Relaxed point defects in Al5LiTe4 (I-4)

Each is one defect in a periodic cell, named by the atoms that it adds and removes. Nearby atoms may have rearranged, and its site needn't be the most stable one. Unless it was free, the lattice is the bulk crystal's, which may come from another functional.

One Al vacancy (Al29Li6Te24), relaxed in r2SCAN+rVV10:
59
Lattice="4.8654 4.8654 9.3317 -4.8654 -4.8654 9.3317 9.7308 -9.7308 18.6634" pbc="T T T"
Al -1.013 -1.794 4.636
Al 0.007 -0.075 6.192
Al 1.795 -0.982 7.752
Al 3.885 3.099 7.792
Te 2.857 1.03 9.23
Al 4.82 -4.726 9.292
Te 1.086 -2.955 9.477
Al -0.931 -1.783 10.906
Li 4.821 0.021 10.877
Al 3.12 -3.914 11.016
Te -1.934 -3.873 12.341
Te 1.963 -5.892 12.415
Te 3.877 -1.902 12.613
Te 5.895 1.929 12.564
Al 1.731 -0.928 13.937
Al 4.008 -6.702 14.045
Li -0.014 -4.887 14.039
Al 5.94 -3.118 13.967
Te 2.916 0.997 15.446
Al 4.905 -4.835 15.522
Te 6.917 -1.04 15.499
Te 0.995 -2.895 15.649
Te -0.948 -6.869 15.735
Al 3.128 -3.852 17.024
Al 6.65 -5.816 17.068
Li 4.917 0.012 17.085
Al 1.138 -7.875 17.185
Al 8.908 -1.867 17.174
Te 1.988 -5.751 18.564
Te 7.851 -3.89 18.6
Al 9.712 -9.734 18.675
Te 5.843 -7.75 18.79
Te 3.9 -1.918 18.761
Al 7.907 -8.786 20.184
Al 1.781 -0.971 20.175
Al 3.848 -6.671 20.344
Li 9.823 -4.862 20.304
Al 5.86 -3.079 20.251
Te 2.61 -8.793 21.302
Te 6.72 -10.766 21.636
Al 4.906 -4.86 21.772
Te 10.716 -2.783 21.782
Te 8.724 -6.843 21.891
Li 4.582 -9.677 23.1
Al 6.655 -5.824 23.324
Al 3.135 -3.933 23.319
Al 10.687 -7.98 23.367
Te 11.679 -5.876 24.742
Te 7.864 -3.895 24.829
Te 3.843 -11.681 24.945
Te 5.879 -7.878 24.919
Al 5.79 -12.822 26.447
Al 8.02 -8.749 26.396
Li 9.781 -4.965 26.524
Te 6.845 -10.767 27.859
Te 8.506 -6.791 28.075
Al 10.485 -7.9 29.437
Al 9.678 -9.68 31.093
Al 7.806 -8.705 32.517
